Relaxed point defects in WZr3N6 (Ia-3)

Each is one defect in a periodic cell, named by the atoms that it adds and removes. Nearby atoms may have rearranged, and its site needn't be the most stable one. Unless it was free, the lattice is the bulk crystal's, which may come from another functional.

One interstitial Zr atom (N48W8Zr25, charge +4), loosely relaxed in r2SCAN:
81
Lattice="0 0 -9.9948 0 9.9948 0 9.9948 0 0" pbc="T T T"
Zr 7.526 0.417 -9.961
Zr 7.493 5.434 -9.993
Zr 5.051 2.47 -9.609
Zr 0.031 7.519 -9.578
N 3.379 1.217 -8.857
N 9.053 1.454 -8.894
Zr 1.227 1.225 -8.774
N 1.141 3.378 -8.776
N 6.713 3.769 -8.823
N 1.653 6.257 -8.847
N 6.121 6.612 -8.793
N 3.854 8.341 -8.81
N 8.223 8.729 -8.779
N 1.108 9.045 -8.534
N 6.257 1.142 -8.352
N 8.778 6.136 -8.352
N 3.822 3.88 -8.321
Zr 5.47 5.031 -7.525
Zr 0.378 5.055 -7.525
W 7.436 7.487 -7.497
Zr 4.58 9.94 -7.545
W 7.405 2.551 -7.387
W 2.603 7.404 -7.445
Zr 9.423 9.76 -7.318
W 2.771 2.779 -7.215
N 8.783 3.811 -6.663
N 3.777 6.16 -6.718
N 6.196 8.821 -6.654
N 1.225 1.146 -6.622
N 3.881 1.68 -6.173
N 6.161 3.275 -6.217
N 1.173 6.714 -6.224
N 3.338 8.787 -6.179
N 8.342 1.181 -6.148
N 1.674 3.824 -6.112
N 6.556 6.165 -6.13
N 8.744 8.198 -6.148
Zr 9.938 2.453 -5.41
Zr 5.017 7.502 -5.375
Zr 7.506 4.618 -4.971
Zr 2.474 5.47 -4.967
Zr 2.478 0.386 -4.945
Zr 7.444 9.55 -4.949
Zr 9.984 7.479 -4.561
Zr 5.029 2.473 -4.523
N 6.622 1.207 -3.874
N 8.353 6.219 -3.871
N 1.667 8.768 -3.851
N 8.831 3.356 -3.803
N 3.274 3.776 -3.832
N 3.868 6.556 -3.83
N 6.13 8.354 -3.78
N 1.144 1.639 -3.74
N 6.165 3.866 -3.436
N 1.21 6.123 -3.377
N 3.773 1.17 -3.288
N 8.778 8.847 -3.321
W 2.545 2.606 -2.583
Zr 9.552 5.038 -2.569
Zr 0.416 0.032 -2.474
W 7.466 2.49 -2.538
Zr 4.616 5.021 -2.493
W 2.486 7.463 -2.532
Zr 5.433 9.992 -2.516
W 7.553 7.557 -2.422
N 8.732 1.22 -1.776
N 3.857 8.744 -1.794
N 1.186 3.848 -1.657
N 6.228 6.14 -1.661
N 1.222 8.217 -1.264
N 6.144 1.66 -1.225
N 3.814 3.326 -1.211
N 8.207 3.854 -1.25
N 3.365 6.189 -1.163
N 8.847 6.689 -1.226
N 6.687 8.776 -1.154
N 1.467 1.104 -0.951
Zr 9.763 2.68 -0.575
Zr 5.035 7.43 -0.446
Zr 2.687 9.414 -0.236
Zr 2.461 4.585 -0.057

One interstitial Zr atom (N48W8Zr25, charge +3, atomic moments summing to 0.8 μB), loosely relaxed in r2SCAN:
81
Lattice="0 0 -9.9948 0 9.9948 0 9.9948 0 0" pbc="T T T"
Zr 7.536 0.426 -9.957
Zr 7.497 5.431 -9.992
Zr 5.039 2.468 -9.613
Zr 0.033 7.53 -9.568
N 3.434 1.178 -8.913
N 9.064 1.455 -8.893
N 1.087 3.431 -8.814
N 6.711 3.774 -8.826
N 1.644 6.27 -8.85
N 6.123 6.603 -8.792
N 3.851 8.319 -8.812
N 8.212 8.73 -8.782
Zr 1.289 1.286 -8.714
N 1.105 9.058 -8.536
N 6.269 1.141 -8.361
N 3.823 3.903 -8.356
N 8.773 6.143 -8.344
Zr 4.588 9.942 -7.551
Zr 0.374 5.042 -7.531
Zr 5.465 5.015 -7.526
W 7.443 7.481 -7.496
W 7.413 2.551 -7.385
W 2.604 7.408 -7.445
Zr 9.422 9.78 -7.339
W 2.795 2.803 -7.193
N 8.779 3.811 -6.663
N 3.771 6.162 -6.721
N 6.194 8.821 -6.65
N 1.187 1.091 -6.569
N 3.904 1.645 -6.174
N 6.164 3.271 -6.223
N 1.17 6.711 -6.22
N 8.747 8.209 -6.152
N 3.339 8.781 -6.179
N 8.32 1.18 -6.148
N 1.638 3.823 -6.089
N 6.554 6.167 -6.129
Zr 9.94 2.448 -5.402
Zr 5.019 7.496 -5.373
Zr 2.475 0.382 -4.961
Zr 7.499 4.618 -4.971
Zr 2.472 5.464 -4.98
Zr 7.437 9.548 -4.947
Zr 9.981 7.484 -4.565
Zr 5.016 2.47 -4.531
N 6.615 1.208 -3.871
N 8.356 6.221 -3.874
N 8.832 3.362 -3.806
N 3.273 3.77 -3.832
N 3.869 6.553 -3.829
N 6.125 8.357 -3.776
N 1.678 8.764 -3.846
N 1.143 1.63 -3.728
N 6.168 3.866 -3.438
N 1.209 6.123 -3.384
N 3.778 1.167 -3.292
N 8.781 8.849 -3.32
W 2.548 2.608 -2.579
Zr 9.551 5.034 -2.575
Zr 0.423 0.035 -2.465
W 7.457 2.489 -2.527
Zr 4.617 5.023 -2.5
W 2.482 7.476 -2.544
Zr 5.428 9.99 -2.511
W 7.56 7.563 -2.411
N 8.732 1.218 -1.785
N 3.85 8.747 -1.78
N 1.187 3.845 -1.679
N 6.233 6.137 -1.663
N 1.22 8.205 -1.265
N 6.149 1.669 -1.23
N 3.814 3.326 -1.217
N 8.218 3.851 -1.247
N 3.375 6.184 -1.161
N 8.849 6.692 -1.223
N 6.69 8.778 -1.152
N 1.459 1.101 -0.937
Zr 9.783 2.661 -0.578
Zr 5.033 7.421 -0.447
Zr 2.662 9.415 -0.212
Zr 2.456 4.593 -0.055

One interstitial W atom (N48W9Zr24, charge +6), loosely relaxed in r2SCAN:
81
Lattice="0 0 -9.9948 0 9.9948 0 9.9948 0 0" pbc="T T T"
Zr 4.965 2.474 -9.678
Zr 0.135 7.45 -9.629
N 3.271 1.282 -8.868
N 6.656 3.776 -8.884
N 1.665 6.194 -8.877
N 3.813 8.346 -8.799
N 8.761 1.569 -8.742
N 1.183 3.317 -8.747
N 6.22 6.654 -8.726
N 8.156 8.853 -8.723
N 6.04 0.988 -8.511
N 1.216 8.858 -8.534
N 3.818 3.853 -8.314
N 8.847 6.104 -8.33
W 7.641 2.816 -7.56
W 7.235 0.005 -7.497
W 2.638 2.61 -7.536
Zr 0.536 4.993 -7.503
Zr 5.425 4.997 -7.495
Zr 4.296 9.992 -7.502
Zr 9.959 9.969 -7.475
W 7.637 7.178 -7.447
W 2.619 7.385 -7.439
N 8.844 3.895 -6.67
N 3.818 6.144 -6.684
N 1.217 1.133 -6.468
N 6.045 9.017 -6.476
N 8.161 1.134 -6.26
N 6.224 3.328 -6.263
N 3.812 1.664 -6.202
N 1.183 6.683 -6.247
N 8.774 8.407 -6.233
N 1.666 3.801 -6.119
N 6.654 6.222 -6.109
N 3.271 8.716 -6.128
Zr 0.134 2.546 -5.375
Zr 4.966 7.519 -5.319
Zr 2.478 0.404 -4.919
Zr 7.481 4.566 -4.935
Zr 2.469 5.408 -4.933
Zr 7.563 9.594 -4.671
Zr 5.026 2.479 -4.611
Zr 0.059 7.516 -4.604
N 1.612 8.793 -3.885
N 6.59 1.214 -3.844
N 8.855 3.372 -3.811
N 3.335 3.773 -3.823
N 8.291 6.211 -3.825
N 3.848 6.613 -3.793
N 6.17 8.33 -3.758
N 1.174 1.712 -3.745
N 6.21 3.858 -3.401
N 1.182 6.129 -3.418
N 3.775 1.178 -3.283
N 8.823 8.78 -3.218
W 2.574 2.49 -2.558
Zr 0.458 0.001 -2.502
W 7.565 2.599 -2.489
Zr 4.6 4.991 -2.501
Zr 9.653 4.987 -2.495
W 7.565 7.373 -2.523
Zr 5.389 9.987 -2.498
W 2.565 7.475 -2.437
N 8.827 1.219 -1.779
N 3.772 8.811 -1.719
N 1.172 3.87 -1.57
N 6.211 6.136 -1.606
N 1.17 8.29 -1.259
N 6.173 1.666 -1.237
N 3.847 3.383 -1.205
N 8.294 3.785 -1.179
N 3.327 6.223 -1.177
N 8.851 6.624 -1.196
N 1.621 1.213 -1.133
N 6.576 8.785 -1.137
Zr 0.054 2.486 -0.378
Zr 5.02 7.53 -0.384
Zr 7.563 0.395 -0.328
Zr 2.461 4.578 -0.062
Zr 7.48 5.428 -0.074
Zr 2.485 9.593 -0.083

One interstitial W atom (N48W9Zr24, charge +5, atomic moments summing to 0.8 μB), loosely relaxed in r2SCAN:
81
Lattice="0 0 -9.9948 0 9.9948 0 9.9948 0 0" pbc="T T T"
Zr 4.977 2.46 -9.656
Zr 0.097 7.471 -9.618
N 3.277 1.269 -8.853
N 6.653 3.756 -8.878
N 1.66 6.192 -8.879
N 3.837 8.339 -8.796
N 8.187 8.814 -8.778
N 8.766 1.5 -8.729
N 1.169 3.316 -8.748
N 6.205 6.647 -8.74
N 6.066 0.934 -8.54
N 1.252 8.831 -8.495
N 3.813 3.848 -8.314
N 8.837 6.11 -8.324
W 2.63 2.593 -7.517
W 7.617 2.798 -7.516
Zr 0.528 4.997 -7.504
Zr 5.422 5.001 -7.498
W 7.617 7.197 -7.479
W 2.612 7.403 -7.462
Zr 4.349 9.991 -7.499
W 7.31 9.993 -7.497
Zr 9.981 9.983 -7.485
N 8.837 3.888 -6.673
N 3.81 6.151 -6.684
N 1.254 1.163 -6.504
N 6.067 9.062 -6.445
N 6.212 3.332 -6.254
N 8.769 8.477 -6.256
N 8.192 1.173 -6.213
N 3.836 1.672 -6.202
N 1.171 6.687 -6.246
N 1.659 3.804 -6.118
N 6.638 6.233 -6.117
N 3.271 8.728 -6.142
Zr 0.098 2.525 -5.382
Zr 4.974 7.535 -5.337
Zr 2.469 5.421 -4.952
Zr 2.483 0.413 -4.931
Zr 7.474 4.582 -4.933
Zr 7.564 9.606 -4.67
Zr 5.024 2.479 -4.597
Zr 0.053 7.525 -4.616
N 1.608 8.799 -3.89
N 6.588 1.219 -3.844
N 8.851 3.384 -3.813
N 3.321 3.778 -3.821
N 8.299 6.22 -3.831
N 3.847 6.622 -3.795
N 6.172 8.321 -3.751
N 1.167 1.705 -3.75
N 6.204 3.87 -3.404
N 1.18 6.142 -3.414
N 3.77 1.183 -3.285
N 8.815 8.778 -3.204
W 2.561 2.508 -2.555
Zr 0.466 0.003 -2.5
W 7.558 2.594 -2.482
Zr 4.594 4.993 -2.5
Zr 9.648 4.988 -2.495
W 7.56 7.383 -2.525
Zr 5.381 9.989 -2.499
W 2.553 7.468 -2.441
N 8.819 1.221 -1.794
N 3.767 8.81 -1.717
N 1.175 3.855 -1.578
N 6.205 6.122 -1.604
N 1.164 8.291 -1.251
N 6.176 1.674 -1.246
N 3.848 3.368 -1.203
N 8.3 3.776 -1.173
N 3.315 6.217 -1.18
N 8.847 6.612 -1.191
N 1.613 1.204 -1.12
N 6.577 8.777 -1.143
Zr 0.049 2.474 -0.37
Zr 5.019 7.524 -0.398
Zr 7.562 0.384 -0.327
Zr 7.469 5.412 -0.072
Zr 2.488 9.583 -0.069
Zr 2.464 4.567 -0.044

N in place of one Zr atom (N49W8Zr23, charge +1), loosely relaxed in r2SCAN:
80
Lattice="0 0 -9.9948 0 9.9948 0 9.9948 0 0" pbc="T T T"
Zr 7.5 0.41 -9.97
Zr 2.523 4.537 -9.962
Zr 7.468 5.329 -9.992
Zr 2.552 9.645 -9.939
Zr 0.039 7.571 -9.614
Zr 4.934 2.461 -9.513
N 1.057 3.468 -8.867
N 8.39 8.76 -8.894
N 3.216 1.315 -8.839
N 8.856 1.601 -8.793
N 6.61 3.79 -8.849
N 1.704 6.233 -8.831
N 6.135 6.6 -8.828
N 4.188 8.561 -8.659
N 6.248 1.17 -8.351
N 3.772 3.903 -8.375
N 8.757 6.16 -8.387
N 1.266 8.836 -8.319
W 7.544 7.381 -7.6
Zr 9.559 0.002 -7.494
W 7.361 2.356 -7.474
Zr 0.347 4.854 -7.504
Zr 5.379 4.95 -7.519
W 2.534 2.36 -7.447
W 2.274 7.319 -7.42
N 4.608 8.829 -7.431
N 5.864 8.787 -7.025
N 1.199 1.148 -6.658
N 8.757 3.868 -6.621
N 3.69 6.16 -6.604
N 3.641 8.853 -6.44
N 8.302 1.195 -6.165
N 6.141 3.353 -6.218
N 6.628 6.273 -6.174
N 1.058 6.699 -6.215
N 8.685 8.337 -6.234
N 3.73 1.926 -6.149
N 1.525 3.85 -6.093
Zr 9.959 2.55 -5.409
Zr 5.01 7.445 -5.348
Zr 2.551 0.446 -5.025
Zr 7.504 4.595 -5.01
Zr 2.469 5.36 -4.955
Zr 7.523 9.598 -4.899
Zr 5 2.533 -4.566
Zr 9.963 7.554 -4.544
N 6.086 8.458 -3.874
N 1.673 8.81 -3.946
N 6.716 1.252 -3.802
N 1.215 1.653 -3.811
N 8.868 3.406 -3.802
N 3.365 3.808 -3.832
N 8.313 6.255 -3.839
N 3.845 6.659 -3.746
N 3.842 1.119 -3.436
N 8.796 8.921 -3.385
N 6.212 3.875 -3.344
N 1.194 6.197 -3.33
Zr 9.555 4.951 -2.558
Zr 0.482 0.003 -2.547
Zr 5.379 0 -2.543
W 2.423 2.521 -2.467
Zr 4.601 4.919 -2.502
W 7.463 2.397 -2.43
W 2.545 7.415 -2.431
W 7.54 7.411 -2.392
N 8.781 1.155 -1.676
N 1.234 3.82 -1.748
N 6.23 6.17 -1.676
N 3.788 8.858 -1.571
N 1.694 1.208 -1.162
N 6.157 1.698 -1.197
N 3.852 3.323 -1.199
N 8.83 6.708 -1.222
N 1.172 8.376 -1.211
N 6.656 8.785 -1.185
N 8.408 3.807 -1.139
N 3.328 6.224 -1.144
Zr 9.972 2.505 -0.389
Zr 5.07 7.539 -0.429

N in place of one Zr atom (N49W8Zr23, charge -1), loosely relaxed in r2SCAN:
80
Lattice="0 0 -9.9948 0 9.9948 0 9.9948 0 0" pbc="T T T"
Zr 7.535 0.432 -9.959
Zr 2.558 4.551 -9.98
Zr 2.526 9.634 -9.986
Zr 7.531 5.39 -9.946
Zr 9.944 7.493 -9.593
Zr 4.961 2.438 -9.518
N 3.207 1.33 -8.881
N 1.083 3.466 -8.874
N 1.692 6.199 -8.866
N 8.349 8.772 -8.859
N 8.895 1.59 -8.809
N 6.648 3.782 -8.83
N 6.119 6.639 -8.795
N 3.931 8.45 -8.596
N 8.835 6.082 -8.49
N 3.809 3.908 -8.402
N 6.267 1.173 -8.342
N 1.227 8.803 -8.349
N 4.145 9.227 -7.576
W 2.53 2.384 -7.471
W 7.341 2.39 -7.453
Zr 0.314 4.868 -7.537
Zr 5.413 4.985 -7.537
W 2.263 7.266 -7.462
Zr 9.598 9.993 -7.523
W 7.393 7.61 -7.415
N 1.222 1.157 -6.682
N 6.296 8.826 -6.65
N 8.754 3.865 -6.581
N 3.719 6.159 -6.617
N 3.455 8.853 -6.471
N 8.349 1.185 -6.167
N 3.737 1.936 -6.162
N 6.144 3.317 -6.208
N 1.084 6.636 -6.188
N 8.861 8.299 -6.211
N 1.537 3.826 -6.097
N 6.584 6.223 -6.138
Zr 9.978 2.54 -5.408
Zr 5.004 7.506 -5.413
Zr 2.565 0.473 -5.053
Zr 7.524 4.584 -4.997
Zr 2.5 5.352 -4.99
Zr 7.553 9.576 -4.983
Zr 4.998 2.505 -4.554
Zr 9.919 7.487 -4.538
N 8.387 6.199 -3.894
N 1.8 8.773 -3.885
N 6.732 1.228 -3.811
N 1.197 1.599 -3.824
N 8.858 3.353 -3.772
N 3.361 3.786 -3.838
N 3.878 6.632 -3.792
N 6.137 8.401 -3.807
N 3.873 1.066 -3.483
N 8.845 8.903 -3.408
N 6.208 3.84 -3.316
N 1.227 6.169 -3.284
Zr 0.453 0.034 -2.546
W 7.459 2.415 -2.486
Zr 4.578 4.995 -2.521
Zr 9.524 4.974 -2.535
W 2.423 7.513 -2.542
Zr 5.383 9.988 -2.523
W 2.433 2.568 -2.442
W 7.43 7.502 -2.376
N 1.236 3.83 -1.77
N 8.795 1.149 -1.665
N 6.211 6.193 -1.706
N 3.825 8.892 -1.516
N 8.833 6.716 -1.266
N 1.669 1.213 -1.168
N 6.158 1.661 -1.193
N 3.835 3.261 -1.22
N 1.192 8.343 -1.247
N 6.706 8.775 -1.167
N 8.403 3.819 -1.126
N 3.417 6.19 -1.116
Zr 9.959 2.523 -0.389
Zr 4.98 7.469 -0.397

N in place of one Zr atom (N49W8Zr23, charge +2, atomic moments summing to 0.7 μB), loosely relaxed in r2SCAN:
80
Lattice="0 0 -9.9948 0 9.9948 0 9.9948 0 0" pbc="T T T"
Zr 7.497 0.406 -9.97
Zr 2.526 4.531 -9.957
Zr 2.548 9.608 -9.979
Zr 0.03 7.568 -9.617
Zr 4.964 2.501 -9.527
N 3.185 1.329 -8.869
N 1.054 3.467 -8.857
N 8.388 8.761 -8.891
N 8.844 1.603 -8.792
N 6.614 3.791 -8.85
N 1.698 6.231 -8.832
N 6.135 6.609 -8.825
N 4.19 8.612 -8.665
N 6.228 1.181 -8.35
N 3.777 3.921 -8.39
N 8.752 6.161 -8.381
N 1.254 8.834 -8.321
W 7.54 7.384 -7.6
W 7.357 2.356 -7.476
Zr 0.329 4.86 -7.514
Zr 5.376 4.969 -7.522
Zr 9.554 9.99 -7.496
W 2.26 7.324 -7.424
N 4.606 8.846 -7.43
W 2.476 2.424 -7.345
N 5.853 8.802 -7.024
N 1.2 1.155 -6.648
N 8.764 3.871 -6.602
N 3.689 6.169 -6.599
N 3.64 8.86 -6.445
N 8.308 1.202 -6.161
N 3.756 1.897 -6.205
N 6.143 3.359 -6.216
N 6.627 6.278 -6.175
N 1.049 6.676 -6.214
N 8.688 8.342 -6.232
N 1.554 3.826 -6.116
Zr 9.931 2.543 -5.393
Zr 5.013 7.454 -5.348
Zr 2.553 0.397 -5.005
Zr 7.509 4.61 -5.006
Zr 2.479 5.373 -4.953
Zr 7.526 9.595 -4.898
Zr 5.035 2.527 -4.563
Zr 9.954 7.553 -4.551
N 1.651 8.814 -3.954
N 6.085 8.458 -3.871
N 6.725 1.249 -3.799
N 1.22 1.652 -3.799
N 8.874 3.413 -3.799
N 3.376 3.794 -3.849
N 8.318 6.255 -3.832
N 3.841 6.648 -3.744
N 3.848 1.101 -3.468
N 6.212 3.868 -3.351
N 8.795 8.918 -3.379
N 1.201 6.193 -3.334
Zr 9.558 4.95 -2.552
W 2.417 2.529 -2.494
Zr 4.611 4.912 -2.496
Zr 0.479 9.981 -2.537
Zr 5.374 9.989 -2.545
W 7.472 2.39 -2.421
W 2.553 7.375 -2.428
W 7.538 7.413 -2.391
N 1.239 3.81 -1.756
N 8.787 1.151 -1.668
N 6.227 6.168 -1.671
N 3.791 8.838 -1.584
N 6.165 1.7 -1.198
N 3.865 3.333 -1.202
N 8.825 6.704 -1.22
N 1.169 8.376 -1.206
N 6.655 8.785 -1.181
N 1.716 1.205 -1.14
N 8.417 3.805 -1.135
N 3.32 6.215 -1.142
Zr 9.977 2.501 -0.383
Zr 5.078 7.545 -0.424
Zr 7.469 5.33 -0.002

N in place of one W atom (N49W7Zr24, charge +1, atomic moments summing to 1.4 μB), loosely relaxed in r2SCAN:
80
Lattice="0 0 -9.9948 0 9.9948 0 9.9948 0 0" pbc="T T T"
Zr 7.514 5.415 -9.979
Zr 5.022 2.445 -9.68
Zr 9.945 7.482 -9.622
N 3.659 1.044 -9.124
N 0.881 3.626 -8.93
N 1.717 6.26 -8.882
N 8.316 8.752 -8.861
N 8.841 1.657 -8.781
N 6.647 3.773 -8.813
N 6.152 6.621 -8.798
N 3.844 8.279 -8.782
N 8.811 6.137 -8.406
N 6.27 1.12 -8.26
N 1.217 8.83 -8.341
N 3.657 3.58 -7.953
W 7.41 2.417 -7.602
W 2.408 7.457 -7.626
Zr 4.533 9.977 -7.593
Zr 0.324 5.046 -7.506
W 7.457 7.621 -7.513
Zr 9.582 9.99 -7.457
Zr 5.458 5.063 -7.434
N 3.093 3.014 -6.895
N 3.809 6.147 -6.651
N 6.228 8.851 -6.71
N 8.92 3.905 -6.494
N 1.036 0.882 -6.362
N 2.026 3.618 -6.399
N 3.629 1.952 -6.33
N 6.172 3.339 -6.193
N 6.641 6.194 -6.15
N 1.178 6.621 -6.22
N 8.807 8.287 -6.227
N 8.298 1.209 -6.133
N 3.473 8.901 -6.121
Zr 9.95 2.389 -5.47
Zr 4.939 7.498 -5.44
Zr 2.436 0.333 -5.019
Zr 7.513 4.582 -5.045
Zr 7.497 9.594 -4.99
Zr 2.546 5.455 -4.942
Zr 0.028 7.519 -4.598
Zr 5.068 2.532 -4.548
N 6.575 1.175 -3.863
N 1.562 8.811 -3.871
N 8.851 3.269 -3.765
N 3.319 3.795 -3.815
N 8.318 6.204 -3.837
N 3.831 6.652 -3.8
N 6.155 8.282 -3.796
N 1.133 1.756 -3.744
N 6.199 3.823 -3.35
N 1.198 6.147 -3.382
N 8.751 8.844 -3.363
N 3.763 1.178 -3.318
W 2.452 2.377 -2.603
W 7.417 7.441 -2.631
Zr 5.415 0.018 -2.459
W 7.618 2.537 -2.547
Zr 4.589 4.969 -2.476
Zr 9.6 5.04 -2.466
Zr 0.389 9.937 -2.498
W 2.505 7.452 -2.386
N 8.752 1.129 -1.682
N 6.208 6.152 -1.669
N 3.773 8.81 -1.708
N 1.194 3.904 -1.601
N 1.639 1.221 -1.169
N 6.126 1.556 -1.182
N 8.267 3.755 -1.187
N 8.882 6.576 -1.209
N 1.138 8.329 -1.245
N 3.916 3.51 -1.084
N 3.273 6.228 -1.148
N 6.621 8.768 -1.142
Zr 9.979 2.503 -0.417
Zr 5.038 7.506 -0.414
Zr 7.504 0.379 -0.069
Zr 2.419 4.529 -0.034
Zr 2.541 9.601 -0.018

N in place of one W atom (N49W7Zr24, charge -1), loosely relaxed in r2SCAN:
80
Lattice="0 0 -9.9948 0 9.9948 0 9.9948 0 0" pbc="T T T"
Zr 7.559 0.441 -9.951
Zr 2.534 4.653 -9.961
Zr 4.995 2.494 -9.575
Zr 9.938 7.503 -9.575
N 3.73 0.98 -9.143
N 1.553 6.2 -8.867
N 8.871 1.695 -8.75
N 6.829 3.83 -8.802
N 6.15 6.687 -8.807
N 3.79 8.155 -8.797
N 8.406 8.87 -8.849
N 4.014 4.099 -8.71
N 1.216 3.244 -8.541
N 8.749 6.191 -8.366
N 1.229 8.872 -8.315
N 6.278 1.223 -8.224
W 2.511 7.607 -7.582
Zr 4.597 0.04 -7.504
Zr 9.579 0.037 -7.529
W 7.405 2.63 -7.533
Zr 5.365 5.041 -7.548
Zr 0.323 5.141 -7.466
W 7.441 7.502 -7.361
N 1.431 2.748 -7.323
N 1.237 1.488 -6.979
N 6.201 8.84 -6.665
N 3.786 6.114 -6.622
N 8.778 3.898 -6.532
N 1.601 3.634 -6.308
N 6.126 3.401 -6.204
N 8.826 8.307 -6.215
N 3.265 8.748 -6.179
N 4.072 1.377 -6.073
N 6.668 6.26 -6.134
N 1.082 6.525 -6.141
N 8.497 1.143 -6.04
Zr 4.911 7.469 -5.42
Zr 9.872 2.485 -5.289
Zr 2.527 5.364 -5.053
Zr 2.572 0.466 -4.978
Zr 7.518 4.595 -4.977
Zr 7.499 9.619 -5.004
Zr 4.998 2.406 -4.603
Zr 9.973 7.426 -4.582
N 1.108 1.541 -3.852
N 3.258 3.745 -3.86
N 8.382 6.194 -3.863
N 3.867 6.536 -3.87
N 1.708 8.757 -3.854
N 6.621 1.194 -3.814
N 6.129 8.323 -3.772
N 8.818 3.357 -3.722
N 8.764 8.845 -3.367
N 3.747 1.122 -3.298
N 6.199 3.829 -3.29
N 1.221 6.128 -3.31
Zr 0.388 0.064 -2.523
Zr 9.574 5.022 -2.455
Zr 4.548 5.05 -2.537
W 2.349 7.575 -2.503
W 7.422 7.618 -2.536
Zr 5.399 0.053 -2.441
W 2.543 2.597 -2.445
W 7.4 2.628 -2.431
N 6.202 6.153 -1.704
N 3.797 8.791 -1.668
N 8.812 1.124 -1.564
N 1.187 3.818 -1.581
N 3.841 3.253 -1.289
N 6.177 1.666 -1.193
N 3.386 6.156 -1.16
N 8.868 6.641 -1.201
N 1.148 8.285 -1.248
N 6.695 8.785 -1.168
N 1.593 1.173 -1.135
N 8.295 3.791 -1.125
Zr 4.979 7.416 -0.47
Zr 0.007 2.425 -0.388
Zr 7.504 5.507 -0.022
Zr 2.563 9.614 -0.046

N in place of one W atom (N49W7Zr24, charge -3), loosely relaxed in r2SCAN:
80
Lattice="0 0 -9.9948 0 9.9948 0 9.9948 0 0" pbc="T T T"
Zr 7.562 0.453 -9.978
Zr 4.982 2.52 -9.615
Zr 9.925 7.492 -9.582
N 3.73 0.99 -9.141
N 1.523 6.207 -8.859
N 6.833 3.816 -8.808
N 6.136 6.687 -8.822
N 3.789 8.151 -8.817
N 8.31 8.794 -8.83
N 8.901 1.668 -8.733
N 4.026 4.136 -8.74
N 1.161 3.395 -8.557
N 8.718 6.181 -8.366
N 1.217 8.87 -8.373
N 6.273 1.202 -8.258
W 2.476 7.631 -7.611
Zr 4.577 0.034 -7.505
W 7.403 2.566 -7.534
N 1.889 3.072 -7.514
Zr 5.387 5.029 -7.548
W 7.432 7.568 -7.472
Zr 9.547 0.027 -7.407
Zr 0.269 5.17 -7.44
N 6.173 8.835 -6.671
N 3.782 6.066 -6.616
N 8.789 3.876 -6.537
N 1.067 0.871 -6.362
N 1.607 3.718 -6.349
N 6.123 3.385 -6.204
N 8.774 8.319 -6.183
N 3.267 8.702 -6.203
N 8.323 1.2 -6.075
N 6.653 6.245 -6.14
N 1.078 6.595 -6.146
N 4.11 1.298 -6.006
Zr 9.98 2.401 -5.409
Zr 4.93 7.415 -5.441
Zr 2.519 5.385 -5.071
Zr 2.49 0.39 -5.025
Zr 7.526 4.601 -5.027
Zr 7.434 9.625 -5.025
Zr 5.005 2.417 -4.618
Zr 9.987 7.483 -4.584
N 3.288 3.75 -3.896
N 8.372 6.212 -3.859
N 3.854 6.557 -3.867
N 6.61 1.189 -3.802
N 6.138 8.295 -3.78
N 1.679 8.768 -3.829
N 1.141 1.66 -3.747
N 8.832 3.302 -3.748
N 6.215 3.847 -3.311
N 1.213 6.15 -3.316
N 8.754 8.868 -3.347
N 3.779 1.177 -3.179
W 7.46 7.59 -2.601
Zr 0.403 0.1 -2.485
W 2.603 2.507 -2.548
W 7.458 2.661 -2.514
Zr 4.538 5.033 -2.532
W 2.345 7.549 -2.487
Zr 5.453 0.051 -2.392
Zr 9.599 4.989 -2.438
N 6.19 6.131 -1.694
N 3.807 8.818 -1.678
N 8.84 1.134 -1.552
N 1.145 3.88 -1.517
N 3.829 3.341 -1.295
N 6.191 1.648 -1.18
N 3.361 6.202 -1.189
N 8.883 6.61 -1.199
N 1.14 8.296 -1.244
N 6.706 8.776 -1.162
N 1.601 1.184 -1.099
N 8.276 3.79 -1.144
Zr 4.995 7.438 -0.493
Zr 0.046 2.458 -0.366
Zr 2.523 4.678 -0.008
Zr 7.482 5.484 -0.041
Zr 2.567 9.619 -0.046

N in place of one W atom (N49W7Zr24, charge -5), loosely relaxed in r2SCAN:
80
Lattice="0 0 -9.9948 0 9.9948 0 9.9948 0 0" pbc="T T T"
Zr 2.501 4.617 -9.933
Zr 4.971 2.521 -9.605
Zr 9.975 7.494 -9.565
N 3.707 1.009 -9.122
N 1.57 6.246 -8.867
N 6.812 3.828 -8.817
N 6.15 6.69 -8.807
N 3.814 8.185 -8.816
N 8.305 8.785 -8.83
N 8.886 1.663 -8.73
N 1.161 3.405 -8.67
N 3.997 4.093 -8.672
N 1.221 8.89 -8.391
N 6.275 1.203 -8.285
N 8.739 6.201 -8.327
W 7.484 2.558 -7.577
W 2.508 7.602 -7.584
Zr 4.591 0.046 -7.501
Zr 5.382 5.004 -7.536
Zr 0.344 5.062 -7.461
W 7.472 7.523 -7.526
Zr 9.549 9.973 -7.405
N 1.17 3.015 -7.328
N 3.78 6.12 -6.674
N 6.179 8.84 -6.66
N 8.736 3.886 -6.583
N 1.75 3.828 -6.339
N 0.997 0.645 -6.183
N 6.095 3.4 -6.203
N 1.112 6.697 -6.197
N 8.768 8.32 -6.173
N 3.3 8.712 -6.191
N 8.302 1.218 -6.112
N 6.641 6.231 -6.131
N 4.102 1.303 -5.998
Zr 0.048 2.386 -5.501
Zr 4.937 7.424 -5.443
Zr 7.493 4.589 -5.058
Zr 2.483 5.375 -5.138
Zr 7.416 9.612 -5.063
Zr 2.53 0.344 -4.966
Zr 5.017 2.427 -4.628
Zr 0.075 7.554 -4.604
N 3.306 3.765 -3.89
N 3.855 6.566 -3.862
N 6.622 1.184 -3.822
N 8.847 3.301 -3.79
N 8.349 6.234 -3.85
N 6.16 8.286 -3.778
N 1.676 8.77 -3.792
N 1.164 1.709 -3.732
N 1.205 6.156 -3.351
N 6.224 3.84 -3.319
N 8.773 8.867 -3.313
N 3.796 1.199 -3.156
W 2.609 2.549 -2.586
W 7.532 7.562 -2.648
Zr 0.432 0.119 -2.469
W 7.509 2.64 -2.545
Zr 4.555 5.037 -2.524
Zr 9.618 4.992 -2.473
Zr 5.466 0.049 -2.397
W 2.4 7.489 -2.425
N 3.81 8.819 -1.691
N 8.815 1.147 -1.588
N 1.154 3.88 -1.55
N 6.193 6.106 -1.647
N 3.831 3.375 -1.279
N 6.181 1.658 -1.195
N 8.281 3.797 -1.178
N 3.338 6.215 -1.19
N 8.898 6.607 -1.201
N 1.151 8.284 -1.235
N 1.579 1.18 -1.069
N 6.672 8.789 -1.128
Zr 5.019 7.466 -0.482
Zr 0.05 2.499 -0.366
Zr 7.532 0.458 -0.002
Zr 7.499 5.473 -0.037
Zr 2.562 9.627 -0.025
